Relaxed structures from a DFT study of As on Ru's site at the coherent twin boundary on (111) in Ru (Fm-3m)

They can include metastable forms and reference structures, such as a clean host or a free molecule. Learned potentials proposed many of the starting structures, and made any amorphous part.

A guest at one site (AsRu191), relaxed in r2SCAN:
192
Lattice="8.0305 -4.6364 0 0 9.2729 0 0 0 34.8831" pbc="T T T"
Ru 4.015 -2.318 0.041
Ru 6.667 -2.275 0.041
As 0 0 0.041
Ru 2.726 0 0.041
Ru 5.354 0 0.041
Ru 4.015 2.318 0.041
Ru 6.667 2.275 0.041
Ru 1.363 2.361 0.041
Ru 0 4.636 0.041
Ru 2.677 4.636 0.041
Ru 5.304 4.636 0.041
Ru 1.363 6.912 0.041
Ru 5.362 -3.096 2.226
Ru 4.01 -0.778 2.237
Ru 6.699 -0.775 2.237
Ru 2.668 1.54 2.226
Ru 5.352 1.552 2.237
Ru 1.332 3.862 2.237
Ru 4.02 3.859 2.237
Ru 0 6.192 2.226
Ru 2.679 6.189 2.237
Ru 1.365 -0.788 2.271
Ru 0 1.576 2.271
Ru 6.666 3.848 2.271
Ru 6.698 -3.867 4.407
Ru 2.67 -1.542 4.375
Ru 5.35 -1.539 4.409
Ru 1.333 0.769 4.407
Ru 4.023 0.773 4.409
Ru 6.689 0.766 4.409
Ru 0 3.083 4.375
Ru 2.681 3.097 4.409
Ru 5.36 3.095 4.375
Ru 1.342 5.403 4.409
Ru 4.008 5.409 4.409
Ru 0 7.734 4.407
Ru 4.022 -2.322 6.632
Ru 6.688 -2.318 6.63
Ru 0 0 6.63
Ru 2.679 0.003 6.63
Ru 5.354 0 6.618
Ru 1.342 2.318 6.63
Ru 4.009 2.314 6.632
Ru 6.694 2.315 6.63
Ru 0 4.644 6.632
Ru 2.677 4.636 6.618
Ru 5.352 4.64 6.63
Ru 1.337 6.951 6.63
Ru 5.354 -3.091 8.764
Ru 1.339 -0.773 8.766
Ru 4.016 -0.773 8.765
Ru 6.692 -0.772 8.765
Ru 0 1.546 8.766
Ru 2.677 1.545 8.764
Ru 5.353 1.545 8.765
Ru 1.339 3.864 8.765
Ru 4.015 3.864 8.765
Ru 6.692 3.864 8.766
Ru 0 6.182 8.764
Ru 2.677 6.182 8.765
Ru 4.013 -2.317 10.902
Ru 6.693 -2.317 10.901
Ru 0 0 10.903
Ru 2.677 -0.001 10.901
Ru 5.354 0 10.898
Ru 1.338 2.319 10.901
Ru 4.017 2.319 10.902
Ru 6.691 2.318 10.901
Ru 0 4.634 10.902
Ru 2.677 4.636 10.898
Ru 5.353 4.635 10.901
Ru 1.34 6.955 10.901
Ru 6.692 -3.864 13.127
Ru 2.676 -1.545 13.127
Ru 5.353 -1.546 13.127
Ru 1.339 0.773 13.127
Ru 4.015 0.774 13.127
Ru 6.693 0.772 13.127
Ru 0 3.09 13.127
Ru 2.678 3.09 13.127
Ru 5.354 3.091 13.127
Ru 1.338 5.409 13.127
Ru 4.015 5.41 13.127
Ru 0 7.727 13.127
Ru 5.353 -3.091 15.291
Ru 1.338 -0.773 15.292
Ru 4.016 -0.773 15.292
Ru 6.692 -0.772 15.292
Ru 0 1.545 15.292
Ru 2.677 1.546 15.291
Ru 5.353 1.545 15.292
Ru 1.339 3.864 15.292
Ru 4.015 3.864 15.292
Ru 6.692 3.864 15.292
Ru 0 6.182 15.291
Ru 2.677 6.181 15.292
Ru 4.015 -2.318 17.482
Ru 6.692 -2.318 17.482
Ru 0 0 17.482
Ru 2.677 0 17.482
Ru 5.354 0 17.482
Ru 1.338 2.318 17.482
Ru 4.015 2.318 17.482
Ru 6.692 2.318 17.482
Ru 0 4.636 17.482
Ru 2.677 4.636 17.482
Ru 5.354 4.636 17.482
Ru 1.338 6.955 17.482
Ru 6.692 -3.864 19.672
Ru 2.677 -1.546 19.674
Ru 5.353 -1.545 19.673
Ru 1.338 0.773 19.672
Ru 4.016 0.773 19.673
Ru 6.692 0.772 19.673
Ru 0 3.091 19.674
Ru 2.677 3.091 19.673
Ru 5.353 3.091 19.674
Ru 1.339 5.409 19.673
Ru 4.015 5.409 19.673
Ru 0 7.728 19.672
Ru 5.354 -3.091 21.838
Ru 1.339 -0.773 21.838
Ru 4.015 -0.774 21.837
Ru 6.693 -0.772 21.837
Ru 0 1.546 21.838
Ru 2.676 1.545 21.838
Ru 5.353 1.546 21.837
Ru 1.338 3.864 21.837
Ru 4.015 3.863 21.837
Ru 6.692 3.864 21.838
Ru 0 6.182 21.838
Ru 2.678 6.182 21.837
Ru 4.017 -2.319 24.063
Ru 6.691 -2.318 24.064
Ru 0 0 24.062
Ru 2.677 0.001 24.064
Ru 5.354 0 24.067
Ru 1.34 2.318 24.064
Ru 4.013 2.317 24.063
Ru 6.693 2.317 24.064
Ru 0 4.639 24.063
Ru 2.677 4.636 24.067
Ru 5.353 4.637 24.064
Ru 1.338 6.954 24.064
Ru 6.692 -3.864 26.199
Ru 2.677 -1.545 26.201
Ru 5.353 -1.545 26.2
Ru 1.339 0.773 26.199
Ru 4.016 0.773 26.2
Ru 6.692 0.772 26.2
Ru 0 3.091 26.201
Ru 2.677 3.091 26.2
Ru 5.354 3.091 26.201
Ru 1.339 5.409 26.2
Ru 4.015 5.409 26.2
Ru 0 7.727 26.199
Ru 4.009 -2.314 28.332
Ru 6.694 -2.315 28.335
Ru 0 0 28.334
Ru 2.679 -0.003 28.335
Ru 5.354 0 28.347
Ru 1.337 2.322 28.335
Ru 4.022 2.322 28.332
Ru 6.688 2.318 28.335
Ru 0 4.629 28.332
Ru 2.677 4.636 28.347
Ru 5.352 4.633 28.335
Ru 1.342 6.954 28.335
Ru 5.36 -3.095 30.589
Ru 1.333 -0.769 30.558
Ru 4.023 -0.773 30.556
Ru 6.689 -0.766 30.556
Ru 0 1.539 30.558
Ru 2.67 1.542 30.589
Ru 5.35 1.539 30.556
Ru 1.342 3.87 30.556
Ru 4.008 3.864 30.556
Ru 6.698 3.867 30.558
Ru 0 6.189 30.589
Ru 2.681 6.176 30.556
Ru 6.666 -3.848 32.694
Ru 5.352 -1.552 32.728
Ru 2.668 -1.54 32.739
Ru 1.365 0.788 32.694
Ru 4.01 0.778 32.728
Ru 6.699 0.775 32.728
Ru 0 3.081 32.739
Ru 2.679 3.084 32.728
Ru 5.362 3.096 32.739
Ru 1.332 5.411 32.728
Ru 4.02 5.414 32.728
Ru 0 7.697 32.694
